Relaxed structures from a DFT study of O at the Σ5 (210)[001] symmetric tilt grain boundary in bcc Mo

They can include metastable forms and reference structures, such as a clean host or a free molecule. Learned potentials proposed many of the starting structures, and made any amorphous part.

A periodic cell (146 Mo and 1 O atoms), relaxed in r2SCAN with the first 21 atoms held:
147
Lattice="12.6031 0 0 0 7.0453 0 0 0 26.1918" pbc="T T T"
Mo 9.452 1.679 0
Mo 4.401 1.765 0.131
Mo 6.965 1.769 0.29
Mo 2.405 4.184 1.033
Mo 5.536 4.225 1.046
Mo 8.645 4.182 1.039
Mo 11.814 4.15 1.012
Mo 0.781 6.439 1.406
Mo 10.29 6.401 1.434
Mo 7.126 6.347 1.508
Mo 3.927 6.376 1.476
Mo 11.779 6.347 24.684
Mo 2.375 6.376 24.716
Mo 5.52 6.439 24.786
Mo 8.614 6.401 24.758
Mo 0.765 4.225 25.146
Mo 3.897 4.184 25.158
Mo 7.091 4.15 25.18
Mo 10.26 4.182 25.152
Mo 11.94 1.769 25.902
Mo 1.901 1.765 26.061
Mo 11.82 1.421 2.274
Mo 2.428 1.407 2.368
Mo 8.662 1.393 2.446
Mo 5.53 1.385 2.478
Mo 0.813 3.526 3.024
Mo 10.243 3.527 3.036
Mo 3.974 3.534 3.067
Mo 7.094 3.524 3.078
Mo 2.377 5.665 3.697
Mo 5.526 5.654 3.734
Mo 8.683 5.654 3.714
Mo 11.838 5.667 3.662
Mo 0.803 0.696 4.402
Mo 3.944 0.694 4.438
Mo 10.268 0.691 4.414
Mo 7.104 0.695 4.453
Mo 2.373 2.834 5.136
Mo 11.833 2.832 5.108
Mo 5.522 2.837 5.18
Mo 8.678 2.834 5.156
Mo 0.801 4.936 5.805
Mo 3.947 4.942 5.84
Mo 7.102 4.942 5.839
Mo 10.258 4.941 5.814
Mo 2.368 0.001 6.535
Mo 8.681 0.003 6.538
Mo 11.835 0.003 6.505
Mo 5.521 0.002 6.561
Mo 0.796 2.109 7.234
Mo 3.943 2.103 7.249
Mo 10.256 2.104 7.23
Mo 7.102 2.11 7.26
Mo 2.366 4.217 7.934
Mo 8.681 4.214 7.921
Mo 11.828 4.213 7.899
Mo 5.529 4.219 7.955
Mo 0.801 6.347 8.629
Mo 10.252 6.36 8.63
Mo 3.944 6.34 8.659
Mo 7.094 6.351 8.652
Mo 11.825 1.393 9.349
Mo 2.37 1.359 9.382
Mo 5.517 1.361 9.4
Mo 8.674 1.395 9.365
Mo 0.784 3.52 10.017
Mo 3.942 3.492 9.988
Mo 7.105 3.523 10.035
Mo 10.247 3.527 9.999
Mo 8.672 5.662 10.631
Mo 11.83 5.661 10.618
Mo 2.343 5.587 10.748
Mo 5.552 5.588 10.761
Mo 0.798 0.67 11.591
Mo 7.086 0.664 11.611
Mo 10.249 0.709 11.599
Mo 3.942 0.804 11.575
Mo 2.331 2.854 12.039
Mo 5.548 2.855 12.048
Mo 11.795 2.865 12.049
Mo 8.692 2.861 12.053
O 3.942 5.904 12.134
Mo 10.254 5.286 12.777
Mo 0.134 5.391 13.06
Mo 7.768 5.372 13.077
Mo 2.571 5.13 13.48
Mo 5.326 5.145 13.488
Mo 3.938 2.801 14.142
Mo 0.794 2.872 14.135
Mo 7.078 2.868 14.147
Mo 10.234 2.93 14.11
Mo 8.704 0.644 14.519
Mo 11.765 0.645 14.506
Mo 2.305 0.72 14.637
Mo 5.559 0.722 14.649
Mo 10.232 5.638 15.375
Mo 0.802 5.663 15.538
Mo 3.937 5.697 15.609
Mo 7.068 5.662 15.553
Mo 8.647 3.53 16.149
Mo 11.814 3.534 16.135
Mo 2.373 3.527 16.189
Mo 5.492 3.527 16.2
Mo 0.778 1.403 16.808
Mo 7.084 1.4 16.833
Mo 10.229 1.391 16.772
Mo 3.934 1.416 16.852
Mo 8.665 6.364 17.537
Mo 11.794 6.369 17.52
Mo 2.349 6.367 17.57
Mo 5.516 6.365 17.585
Mo 10.229 4.229 18.224
Mo 0.776 4.226 18.253
Mo 3.935 4.225 18.3
Mo 7.086 4.226 18.283
Mo 8.653 2.122 18.938
Mo 11.797 2.125 18.919
Mo 2.354 2.118 18.956
Mo 5.509 2.117 18.974
Mo 0.771 0.014 19.638
Mo 10.221 0.011 19.622
Mo 3.936 0.013 19.685
Mo 7.084 0.013 19.682
Mo 11.797 4.953 20.341
Mo 5.51 4.945 20.395
Mo 8.654 4.947 20.367
Mo 2.353 4.951 20.371
Mo 0.77 2.843 21.016
Mo 10.222 2.843 21.017
Mo 3.928 2.841 21.073
Mo 7.079 2.84 21.081
Mo 11.796 0.704 21.734
Mo 2.357 0.702 21.762
Mo 5.507 0.702 21.797
Mo 8.643 0.701 21.768
Mo 0.774 5.66 22.461
Mo 3.93 5.668 22.508
Mo 7.077 5.675 22.528
Mo 10.223 5.663 22.466
Mo 2.33 3.536 23.135
Mo 8.666 3.534 23.147
Mo 11.812 3.533 23.107
Mo 5.495 3.53 23.17
Mo 0.768 1.389 23.716
Mo 10.242 1.399 23.739
Mo 3.874 1.408 23.83
Mo 7.087 1.425 23.917

A periodic cell (146 Mo and 1 O atoms), relaxed in r2SCAN with the first 21 atoms held:
147
Lattice="12.6031 0 0 0 7.0453 0 0 0 26.1918" pbc="T T T"
Mo 9.452 1.679 0
Mo 4.401 1.765 0.131
Mo 6.965 1.769 0.29
Mo 2.405 4.184 1.033
Mo 5.536 4.225 1.046
Mo 8.645 4.182 1.039
Mo 11.814 4.15 1.012
Mo 0.781 6.439 1.406
Mo 10.29 6.401 1.434
Mo 7.126 6.347 1.508
Mo 3.927 6.376 1.476
Mo 11.779 6.347 24.684
Mo 2.375 6.376 24.716
Mo 5.52 6.439 24.786
Mo 8.614 6.401 24.758
Mo 0.765 4.225 25.146
Mo 3.897 4.184 25.158
Mo 7.091 4.15 25.18
Mo 10.26 4.182 25.152
Mo 11.94 1.769 25.902
Mo 1.901 1.765 26.061
Mo 11.815 1.417 2.277
Mo 2.429 1.405 2.365
Mo 5.533 1.382 2.48
Mo 8.661 1.388 2.45
Mo 0.812 3.52 3.023
Mo 10.24 3.521 3.042
Mo 3.977 3.529 3.065
Mo 7.096 3.522 3.088
Mo 5.531 5.649 3.741
Mo 8.681 5.649 3.725
Mo 2.378 5.658 3.69
Mo 11.833 5.662 3.659
Mo 0.8 0.687 4.397
Mo 3.948 0.687 4.441
Mo 10.263 0.683 4.421
Mo 7.106 0.687 4.465
Mo 2.376 2.825 5.128
Mo 11.827 2.824 5.107
Mo 5.528 2.826 5.189
Mo 8.678 2.822 5.172
Mo 0.8 4.928 5.804
Mo 3.954 4.932 5.839
Mo 10.253 4.926 5.822
Mo 7.105 4.931 5.861
Mo 2.375 7.037 6.521
Mo 11.824 7.038 6.502
Mo 5.528 7.035 6.578
Mo 8.681 7.032 6.567
Mo 0.797 2.094 7.224
Mo 10.252 2.094 7.247
Mo 3.947 2.096 7.258
Mo 7.101 2.097 7.282
Mo 2.373 4.2 7.906
Mo 11.828 4.201 7.894
Mo 5.527 4.199 7.972
Mo 8.678 4.198 7.96
Mo 0.796 6.341 8.617
Mo 10.247 6.337 8.645
Mo 3.954 6.339 8.657
Mo 7.101 6.335 8.693
Mo 11.821 1.38 9.347
Mo 2.373 1.379 9.359
Mo 5.532 1.359 9.419
Mo 8.667 1.36 9.408
Mo 0.791 3.506 9.993
Mo 3.921 3.498 10.035
Mo 10.271 3.496 10.025
Mo 7.096 3.518 10.062
Mo 2.354 5.647 10.612
Mo 11.837 5.649 10.607
Mo 5.465 5.607 10.769
Mo 8.74 5.609 10.752
Mo 7.093 0.626 11.632
Mo 0.795 0.696 11.594
Mo 3.954 0.656 11.638
Mo 10.239 0.658 11.625
Mo 11.841 2.847 12.042
Mo 2.338 2.856 12.044
Mo 8.697 2.846 12.059
Mo 5.486 2.852 12.065
Mo 0.774 5.273 12.779
Mo 3.261 5.382 13.049
Mo 10.88 5.361 13.032
Mo 5.697 5.199 13.33
Mo 8.437 5.198 13.298
O 7.077 6.784 13.742
Mo 0.783 2.913 14.107
Mo 3.95 2.901 14.143
Mo 7.082 2.914 14.15
Mo 10.213 2.899 14.14
Mo 2.308 0.643 14.513
Mo 11.853 0.636 14.502
Mo 5.371 0.76 14.584
Mo 8.792 0.752 14.577
Mo 0.778 5.638 15.36
Mo 3.957 5.665 15.539
Mo 10.196 5.662 15.523
Mo 7.079 5.673 15.611
Mo 2.359 3.538 16.139
Mo 11.796 3.537 16.135
Mo 5.513 3.534 16.182
Mo 8.638 3.535 16.178
Mo 0.776 1.394 16.769
Mo 3.915 1.412 16.824
Mo 7.074 1.421 16.841
Mo 10.238 1.41 16.814
Mo 2.343 6.372 17.522
Mo 11.811 6.373 17.512
Mo 5.498 6.375 17.561
Mo 8.654 6.376 17.552
Mo 0.777 4.231 18.214
Mo 3.926 4.232 18.27
Mo 7.075 4.231 18.302
Mo 10.228 4.232 18.255
Mo 2.348 2.128 18.927
Mo 11.802 2.126 18.922
Mo 5.496 2.124 18.962
Mo 8.65 2.124 18.955
Mo 0.777 0.013 19.613
Mo 10.227 0.016 19.648
Mo 3.92 0.018 19.664
Mo 7.071 0.017 19.689
Mo 2.35 4.957 20.349
Mo 11.803 4.957 20.335
Mo 5.499 4.951 20.384
Mo 8.65 4.952 20.374
Mo 0.772 2.847 20.998
Mo 10.222 2.844 21.029
Mo 3.921 2.844 21.055
Mo 7.07 2.844 21.087
Mo 2.352 0.707 21.746
Mo 11.799 0.704 21.731
Mo 5.498 0.705 21.791
Mo 8.637 0.703 21.774
Mo 0.774 5.663 22.453
Mo 3.923 5.672 22.496
Mo 7.07 5.676 22.535
Mo 10.222 5.665 22.476
Mo 2.329 3.543 23.122
Mo 11.813 3.535 23.104
Mo 5.491 3.534 23.164
Mo 8.662 3.535 23.151
Mo 0.768 1.392 23.712
Mo 10.24 1.401 23.743
Mo 3.871 1.413 23.823
Mo 7.08 1.427 23.919

A periodic cell (146 Mo and 1 O atoms), relaxed in r2SCAN with the first 21 atoms held:
147
Lattice="12.6031 0 0 0 7.0453 0 0 0 26.1918" pbc="T T T"
Mo 9.452 1.679 0
Mo 4.401 1.765 0.131
Mo 6.965 1.769 0.29
Mo 2.405 4.184 1.033
Mo 5.536 4.225 1.046
Mo 8.645 4.182 1.039
Mo 11.814 4.15 1.012
Mo 0.781 6.439 1.406
Mo 10.29 6.401 1.434
Mo 7.126 6.347 1.508
Mo 3.927 6.376 1.476
Mo 11.779 6.347 24.684
Mo 2.375 6.376 24.716
Mo 5.52 6.439 24.786
Mo 8.614 6.401 24.758
Mo 0.765 4.225 25.146
Mo 3.897 4.184 25.158
Mo 7.091 4.15 25.18
Mo 10.26 4.182 25.152
Mo 11.94 1.769 25.902
Mo 1.901 1.765 26.061
Mo 11.816 1.427 2.276
Mo 2.424 1.415 2.365
Mo 5.53 1.393 2.478
Mo 8.664 1.401 2.451
Mo 0.809 3.536 3.029
Mo 10.241 3.538 3.048
Mo 3.973 3.542 3.063
Mo 7.095 3.536 3.088
Mo 2.373 5.674 3.688
Mo 5.529 5.665 3.732
Mo 8.682 5.665 3.724
Mo 11.829 5.679 3.664
Mo 0.794 0.708 4.4
Mo 3.943 0.708 4.437
Mo 10.261 0.705 4.428
Mo 7.106 0.706 4.462
Mo 2.369 2.847 5.127
Mo 11.823 2.846 5.115
Mo 5.525 2.849 5.181
Mo 8.678 2.845 5.178
Mo 0.792 4.955 5.808
Mo 3.947 4.961 5.832
Mo 10.251 4.953 5.828
Mo 7.104 4.959 5.856
Mo 2.363 0.02 6.519
Mo 11.816 0.021 6.51
Mo 5.529 0.02 6.554
Mo 8.682 0.013 6.57
Mo 0.786 2.128 7.229
Mo 3.945 2.128 7.248
Mo 7.101 2.128 7.271
Mo 10.245 2.129 7.254
Mo 2.366 4.235 7.899
Mo 5.524 4.236 7.946
Mo 11.82 4.235 7.912
Mo 8.675 4.232 7.969
Mo 0.785 6.379 8.631
Mo 3.945 6.382 8.649
Mo 7.104 6.376 8.68
Mo 10.237 6.373 8.66
Mo 2.361 1.426 9.357
Mo 5.529 1.415 9.386
Mo 8.671 1.396 9.415
Mo 11.806 1.414 9.361
Mo 0.797 3.539 10.01
Mo 3.923 3.54 10.022
Mo 10.249 3.539 10.044
Mo 7.084 3.54 10.057
Mo 2.362 5.678 10.584
Mo 5.484 5.665 10.673
Mo 11.842 5.67 10.651
Mo 8.67 5.64 10.825
Mo 0.649 0.766 11.606
Mo 4.076 0.755 11.624
Mo 7.134 0.641 11.69
Mo 10.191 0.647 11.672
Mo 2.358 2.919 12.044
Mo 11.831 2.904 12.046
Mo 5.491 2.909 12.057
Mo 8.666 2.917 12.083
O 2.352 6.791 12.451
Mo 0.969 5.207 12.862
Mo 3.708 5.206 12.9
Mo 11.133 5.38 13.138
Mo 6.146 5.385 13.166
Mo 8.642 5.278 13.407
Mo 0.754 2.857 14.126
Mo 3.961 2.853 14.137
Mo 7.107 2.856 14.148
Mo 10.208 2.857 14.145
Mo 11.821 0.658 14.549
Mo 2.357 0.629 14.566
Mo 5.5 0.667 14.569
Mo 8.657 0.698 14.591
Mo 0.727 5.611 15.422
Mo 3.998 5.613 15.448
Mo 7.094 5.651 15.588
Mo 10.216 5.651 15.573
Mo 2.356 3.521 16.136
Mo 5.528 3.498 16.172
Mo 8.652 3.51 16.194
Mo 11.784 3.502 16.153
Mo 0.79 1.363 16.773
Mo 3.923 1.363 16.794
Mo 7.075 1.383 16.843
Mo 10.233 1.383 16.825
Mo 2.358 6.337 17.506
Mo 11.815 6.344 17.528
Mo 5.5 6.34 17.554
Mo 8.654 6.345 17.569
Mo 0.783 4.201 18.221
Mo 3.931 4.201 18.243
Mo 7.078 4.202 18.298
Mo 10.228 4.203 18.273
Mo 2.355 2.101 18.916
Mo 11.804 2.098 18.927
Mo 5.5 2.098 18.952
Mo 8.647 2.096 18.961
Mo 0.785 7.038 19.613
Mo 3.928 7.037 19.641
Mo 7.066 7.04 19.689
Mo 10.226 7.039 19.655
Mo 2.356 4.934 20.343
Mo 11.808 4.935 20.341
Mo 5.498 4.928 20.378
Mo 8.649 4.931 20.378
Mo 0.777 2.828 21.003
Mo 3.924 2.825 21.046
Mo 10.224 2.827 21.038
Mo 7.069 2.826 21.086
Mo 2.357 0.691 21.742
Mo 11.802 0.687 21.735
Mo 5.498 0.689 21.787
Mo 8.637 0.685 21.778
Mo 0.778 5.65 22.452
Mo 3.924 5.66 22.488
Mo 7.069 5.664 22.532
Mo 10.223 5.651 22.48
Mo 2.331 3.532 23.122
Mo 11.816 3.522 23.108
Mo 5.489 3.523 23.162
Mo 8.663 3.522 23.155
Mo 0.772 1.383 23.712
Mo 10.242 1.393 23.745
Mo 3.871 1.404 23.822
Mo 7.078 1.419 23.918

A periodic cell (146 Mo and 1 O atoms), relaxed in r2SCAN with the first 21 atoms held:
147
Lattice="12.6031 0 0 0 7.0453 0 0 0 26.1918" pbc="T T T"
Mo 9.452 1.679 0
Mo 4.401 1.765 0.131
Mo 6.965 1.769 0.29
Mo 2.405 4.184 1.033
Mo 5.536 4.225 1.046
Mo 8.645 4.182 1.039
Mo 11.814 4.15 1.012
Mo 0.781 6.439 1.406
Mo 10.29 6.401 1.434
Mo 7.126 6.347 1.508
Mo 3.927 6.376 1.476
Mo 11.779 6.347 24.684
Mo 2.375 6.376 24.716
Mo 5.52 6.439 24.786
Mo 8.614 6.401 24.758
Mo 0.765 4.225 25.146
Mo 3.897 4.184 25.158
Mo 7.091 4.15 25.18
Mo 10.26 4.182 25.152
Mo 11.94 1.769 25.902
Mo 1.901 1.765 26.061
Mo 11.819 1.424 2.269
Mo 2.429 1.414 2.368
Mo 5.532 1.39 2.48
Mo 8.662 1.399 2.45
Mo 0.814 3.533 3.026
Mo 10.242 3.532 3.039
Mo 3.977 3.543 3.07
Mo 7.094 3.535 3.088
Mo 2.379 5.673 3.69
Mo 5.529 5.663 3.741
Mo 8.682 5.662 3.712
Mo 11.835 5.674 3.657
Mo 0.803 0.703 4.399
Mo 3.949 0.707 4.445
Mo 10.264 0.698 4.418
Mo 7.103 0.705 4.462
Mo 2.377 2.846 5.135
Mo 11.83 2.84 5.1
Mo 5.525 2.847 5.19
Mo 8.677 2.845 5.164
Mo 0.804 4.947 5.805
Mo 10.254 4.947 5.814
Mo 3.952 4.957 5.846
Mo 7.102 4.958 5.859
Mo 2.374 0.015 6.52
Mo 8.68 0.012 6.539
Mo 11.831 0.013 6.5
Mo 5.523 0.014 6.582
Mo 0.801 2.121 7.223
Mo 10.251 2.119 7.232
Mo 3.945 2.128 7.261
Mo 7.101 2.127 7.27
Mo 2.373 4.241 7.927
Mo 8.679 4.241 7.943
Mo 11.828 4.224 7.882
Mo 5.525 4.234 7.979
Mo 0.802 6.369 8.622
Mo 10.245 6.369 8.631
Mo 3.959 6.373 8.688
Mo 7.088 6.374 8.698
Mo 2.357 1.411 9.341
Mo 11.825 1.413 9.338
Mo 5.521 1.41 9.409
Mo 8.688 1.41 9.354
Mo 0.775 3.537 10
Mo 3.926 3.544 10.044
Mo 10.266 3.535 10.009
Mo 7.111 3.545 10.051
Mo 11.822 5.677 10.591
Mo 2.341 5.678 10.703
Mo 8.708 5.676 10.725
Mo 5.519 5.626 10.798
Mo 0.792 0.711 11.585
Mo 3.873 0.686 11.613
Mo 7.173 0.682 11.621
Mo 10.248 0.701 11.6
Mo 2.319 2.847 12.029
Mo 8.717 2.843 12.038
Mo 5.516 2.97 12.044
Mo 11.824 2.849 12.051
O 5.521 6.868 12.567
Mo 0.509 5.316 12.863
Mo 10.577 5.299 12.902
Mo 2.936 5.212 13.202
Mo 8.14 5.21 13.227
Mo 5.53 5.067 13.555
Mo 3.967 2.787 14.144
Mo 7.062 2.784 14.148
Mo 0.811 2.897 14.117
Mo 10.209 2.881 14.127
Mo 2.313 0.638 14.54
Mo 11.813 0.602 14.498
Mo 8.705 0.642 14.556
Mo 5.508 0.7 14.668
Mo 0.814 5.634 15.424
Mo 10.191 5.634 15.448
Mo 3.943 5.647 15.576
Mo 7.077 5.646 15.586
Mo 11.805 3.515 16.122
Mo 2.378 3.503 16.152
Mo 5.507 3.492 16.219
Mo 8.631 3.499 16.165
Mo 0.777 1.381 16.77
Mo 3.934 1.374 16.835
Mo 7.075 1.372 16.844
Mo 10.228 1.378 16.787
Mo 2.34 6.344 17.536
Mo 11.806 6.346 17.502
Mo 5.505 6.334 17.584
Mo 8.668 6.34 17.55
Mo 0.775 4.21 18.221
Mo 10.232 4.209 18.233
Mo 3.929 4.201 18.286
Mo 7.082 4.197 18.299
Mo 2.346 2.103 18.934
Mo 8.656 2.099 18.949
Mo 11.801 2.106 18.907
Mo 5.503 2.092 18.98
Mo 0.772 7.042 19.613
Mo 10.226 7.04 19.628
Mo 3.925 7.039 19.672
Mo 7.08 7.037 19.69
Mo 11.802 4.936 20.33
Mo 2.349 4.936 20.357
Mo 5.504 4.927 20.394
Mo 8.655 4.93 20.372
Mo 0.77 2.83 21.001
Mo 10.224 2.828 21.02
Mo 3.922 2.826 21.066
Mo 7.076 2.825 21.091
Mo 11.8 0.691 21.727
Mo 2.354 0.691 21.752
Mo 5.502 0.687 21.797
Mo 8.642 0.687 21.772
Mo 0.774 5.651 22.45
Mo 3.925 5.657 22.501
Mo 7.075 5.663 22.534
Mo 10.224 5.653 22.468
Mo 2.328 3.53 23.128
Mo 11.813 3.525 23.104
Mo 5.492 3.519 23.171
Mo 8.666 3.523 23.151
Mo 0.767 1.383 23.712
Mo 10.243 1.392 23.74
Mo 3.871 1.403 23.826
Mo 7.083 1.418 23.919

A periodic cell (145 Mo and 1 O atoms), relaxed in r2SCAN with the first 21 atoms held:
146
Lattice="12.6031 0 0 0 7.0453 0 0 0 26.1918" pbc="T T T"
Mo 9.452 1.679 0
Mo 4.401 1.765 0.131
Mo 6.965 1.769 0.29
Mo 2.405 4.184 1.033
Mo 5.536 4.225 1.046
Mo 8.645 4.182 1.039
Mo 11.814 4.15 1.012
Mo 0.781 6.439 1.406
Mo 10.29 6.401 1.434
Mo 7.126 6.347 1.508
Mo 3.927 6.376 1.476
Mo 11.779 6.347 24.684
Mo 2.375 6.376 24.716
Mo 5.52 6.439 24.786
Mo 8.614 6.401 24.758
Mo 0.765 4.225 25.146
Mo 3.897 4.184 25.158
Mo 7.091 4.15 25.18
Mo 10.26 4.182 25.152
Mo 11.94 1.769 25.902
Mo 1.901 1.765 26.061
Mo 11.856 1.425 2.284
Mo 2.458 1.41 2.382
Mo 5.562 1.389 2.492
Mo 8.698 1.397 2.458
Mo 0.849 3.534 3.047
Mo 4.009 3.538 3.081
Mo 7.131 3.53 3.098
Mo 10.28 3.529 3.056
Mo 2.432 5.664 3.72
Mo 8.739 5.657 3.734
Mo 11.891 5.672 3.679
Mo 5.581 5.654 3.753
Mo 0.862 0.696 4.424
Mo 10.328 0.691 4.438
Mo 4.005 0.696 4.463
Mo 7.165 0.693 4.474
Mo 11.906 2.838 5.138
Mo 2.448 2.836 5.167
Mo 5.598 2.838 5.209
Mo 8.757 2.835 5.185
Mo 10.342 4.938 5.845
Mo 0.885 4.941 5.851
Mo 4.032 4.943 5.873
Mo 7.187 4.943 5.876
Mo 11.927 0.005 6.54
Mo 2.467 0 6.572
Mo 5.618 0 6.594
Mo 8.782 0.001 6.577
Mo 0.902 2.104 7.264
Mo 4.049 2.103 7.293
Mo 7.207 2.102 7.288
Mo 10.36 2.108 7.268
Mo 2.497 4.224 7.975
Mo 5.648 4.22 7.994
Mo 8.804 4.222 7.976
Mo 11.953 4.226 7.957
Mo 0.926 6.349 8.705
Mo 4.071 6.349 8.731
Mo 7.225 6.349 8.707
Mo 10.379 6.35 8.685
Mo 2.503 1.373 9.414
Mo 5.658 1.365 9.433
Mo 8.806 1.379 9.411
Mo 11.953 1.381 9.392
Mo 0.935 3.535 10.043
Mo 10.398 3.53 10.044
Mo 4.083 3.519 10.071
Mo 7.253 3.514 10.058
Mo 2.593 5.63 10.785
Mo 5.793 5.631 10.813
Mo 8.902 5.65 10.786
Mo 12.047 5.656 10.787
Mo 0.84 0.726 11.594
Mo 4.01 0.645 11.747
Mo 7.167 0.665 11.681
Mo 10.309 0.666 11.65
Mo 2.464 2.823 12.038
Mo 11.918 2.838 12.049
Mo 8.783 2.849 12.05
Mo 5.619 2.857 12.059
Mo 1.25 5.148 12.945
Mo 8.002 5.194 13.132
Mo 10.909 5.191 13.06
O 3.155 6.17 13.11
Mo 5.069 5.153 13.246
Mo 6.987 2.838 14.144
Mo 0.681 2.858 14.133
Mo 10.12 2.851 14.142
Mo 3.838 2.825 14.152
Mo 2.289 0.646 14.444
Mo 8.597 0.665 14.541
Mo 11.737 0.664 14.513
Mo 5.461 0.726 14.6
Mo 0.511 5.631 15.377
Mo 3.71 5.629 15.402
Mo 10.004 5.649 15.406
Mo 6.86 5.652 15.407
Mo 2.216 3.519 16.121
Mo 5.364 3.534 16.148
Mo 8.505 3.528 16.149
Mo 11.651 3.514 16.134
Mo 0.64 1.364 16.758
Mo 3.798 1.372 16.777
Mo 6.95 1.377 16.799
Mo 10.096 1.376 16.78
Mo 2.232 6.348 17.459
Mo 5.376 6.347 17.486
Mo 8.527 6.35 17.507
Mo 11.682 6.348 17.484
Mo 0.656 4.217 18.198
Mo 3.807 4.223 18.217
Mo 6.954 4.221 18.236
Mo 10.103 4.22 18.216
Mo 2.25 2.102 18.899
Mo 5.397 2.103 18.927
Mo 8.543 2.108 18.925
Mo 11.696 2.102 18.904
Mo 10.122 -0.001 19.614
Mo 0.683 7.043 19.597
Mo 3.833 7.043 19.617
Mo 6.977 0.002 19.651
Mo 2.271 4.942 20.319
Mo 5.419 4.94 20.342
Mo 8.564 4.939 20.345
Mo 11.719 4.941 20.315
Mo 0.7 2.833 20.983
Mo 3.85 2.832 21.024
Mo 10.145 2.834 21.007
Mo 6.996 2.835 21.056
Mo 2.296 0.694 21.729
Mo 11.739 0.692 21.718
Mo 5.439 0.696 21.766
Mo 8.577 0.693 21.754
Mo 0.722 5.652 22.439
Mo 3.872 5.662 22.471
Mo 7.014 5.671 22.512
Mo 10.167 5.657 22.458
Mo 2.295 3.537 23.112
Mo 5.455 3.534 23.145
Mo 8.626 3.531 23.135
Mo 11.777 3.529 23.094
Mo 0.737 1.387 23.7
Mo 10.207 1.398 23.734
Mo 3.841 1.408 23.809
Mo 7.044 1.425 23.909

A periodic cell (146 Mo and 1 O atoms), relaxed in r2SCAN with the first 21 atoms held:
147
Lattice="12.6031 0 0 0 7.0453 0 0 0 26.1918" pbc="T T T"
Mo 9.452 1.679 0
Mo 4.401 1.765 0.131
Mo 6.965 1.769 0.29
Mo 2.405 4.184 1.033
Mo 5.536 4.225 1.046
Mo 8.645 4.182 1.039
Mo 11.814 4.15 1.012
Mo 0.781 6.439 1.406
Mo 10.29 6.401 1.434
Mo 7.126 6.347 1.508
Mo 3.927 6.376 1.476
Mo 11.779 6.347 24.684
Mo 2.375 6.376 24.716
Mo 5.52 6.439 24.786
Mo 8.614 6.401 24.758
Mo 0.765 4.225 25.146
Mo 3.897 4.184 25.158
Mo 7.091 4.15 25.18
Mo 10.26 4.182 25.152
Mo 11.94 1.769 25.902
Mo 1.901 1.765 26.061
Mo 11.831 1.421 2.271
Mo 2.437 1.408 2.363
Mo 8.671 1.395 2.45
Mo 5.538 1.389 2.48
Mo 0.821 3.53 3.025
Mo 10.251 3.526 3.036
Mo 3.986 3.538 3.069
Mo 7.103 3.529 3.087
Mo 2.394 5.67 3.693
Mo 5.544 5.659 3.738
Mo 8.693 5.656 3.715
Mo 11.847 5.669 3.654
Mo 0.816 0.698 4.396
Mo 3.963 0.701 4.446
Mo 10.279 0.693 4.418
Mo 7.116 0.7 4.464
Mo 2.395 2.837 5.129
Mo 11.848 2.833 5.098
Mo 5.542 2.841 5.191
Mo 8.693 2.835 5.167
Mo 0.826 4.938 5.8
Mo 3.973 4.946 5.841
Mo 10.274 4.936 5.811
Mo 7.124 4.945 5.855
Mo 2.402 0.009 6.529
Mo 11.858 0.004 6.49
Mo 8.703 7.044 6.541
Mo 5.547 0.003 6.575
Mo 0.826 2.113 7.222
Mo 10.274 2.108 7.234
Mo 3.976 2.119 7.264
Mo 7.128 2.117 7.277
Mo 2.407 4.224 7.919
Mo 8.706 4.225 7.946
Mo 11.863 4.218 7.873
Mo 5.549 4.223 7.979
Mo 10.293 6.346 8.612
Mo 0.839 6.364 8.607
Mo 3.981 6.361 8.663
Mo 7.103 6.353 8.663
Mo 8.703 1.388 9.341
Mo 11.868 1.394 9.332
Mo 2.413 1.404 9.366
Mo 5.556 1.371 9.432
Mo 0.815 3.531 9.988
Mo 3.965 3.528 10.046
Mo 10.303 3.534 9.995
Mo 7.124 3.563 10.048
Mo 11.869 5.645 10.574
Mo 2.383 5.657 10.654
Mo 8.756 5.659 10.708
Mo 5.568 5.612 10.845
O 8.684 0.708 11.322
Mo 4.048 0.636 11.641
Mo 0.889 0.736 11.561
Mo 8.732 2.7 11.974
Mo 11.872 2.822 12.024
Mo 10.581 0.482 12.051
Mo 2.359 2.935 12.055
Mo 5.526 2.878 12.068
Mo 6.893 0.38 12.274
Mo 0.54 5.379 12.832
Mo 10.593 5.129 12.957
Mo 3.013 5.405 13.14
Mo 8.062 5.058 13.233
Mo 5.517 5.191 13.462
Mo 10.162 2.808 14.126
Mo 0.797 2.947 14.104
Mo 3.932 2.87 14.139
Mo 7.035 2.781 14.162
Mo 11.801 0.623 14.49
Mo 2.287 0.684 14.566
Mo 5.433 0.718 14.628
Mo 8.641 0.651 14.696
Mo 0.773 5.636 15.409
Mo 10.121 5.62 15.458
Mo 3.888 5.667 15.582
Mo 7.029 5.667 15.567
Mo 11.759 3.516 16.119
Mo 2.338 3.532 16.155
Mo 5.472 3.516 16.208
Mo 8.592 3.509 16.182
Mo 0.744 1.395 16.772
Mo 3.891 1.404 16.846
Mo 10.198 1.379 16.809
Mo 7.049 1.389 16.869
Mo 2.309 6.361 17.54
Mo 11.774 6.353 17.502
Mo 8.628 6.339 17.571
Mo 5.469 6.355 17.585
Mo 0.744 4.222 18.222
Mo 10.2 4.214 18.236
Mo 3.897 4.223 18.288
Mo 7.049 4.215 18.3
Mo 2.321 2.118 18.93
Mo 11.776 2.112 18.914
Mo 5.472 2.109 18.98
Mo 8.626 2.106 18.958
Mo 0.748 0.005 19.617
Mo 10.2 7.042 19.636
Mo 3.902 0.004 19.672
Mo 7.054 0 19.697
Mo 11.78 4.943 20.332
Mo 2.326 4.944 20.358
Mo 5.481 4.938 20.395
Mo 8.631 4.934 20.38
Mo 0.752 2.838 21.004
Mo 10.207 2.832 21.025
Mo 3.904 2.834 21.064
Mo 7.055 2.832 21.092
Mo 11.785 0.695 21.732
Mo 2.337 0.699 21.75
Mo 5.484 0.694 21.8
Mo 8.625 0.692 21.776
Mo 0.76 5.657 22.453
Mo 3.911 5.665 22.501
Mo 7.06 5.67 22.538
Mo 10.211 5.657 22.472
Mo 2.318 3.536 23.129
Mo 11.804 3.53 23.104
Mo 5.483 3.526 23.17
Mo 8.657 3.527 23.154
Mo 0.759 1.388 23.712
Mo 10.234 1.395 23.743
Mo 3.862 1.407 23.826
Mo 7.075 1.422 23.922
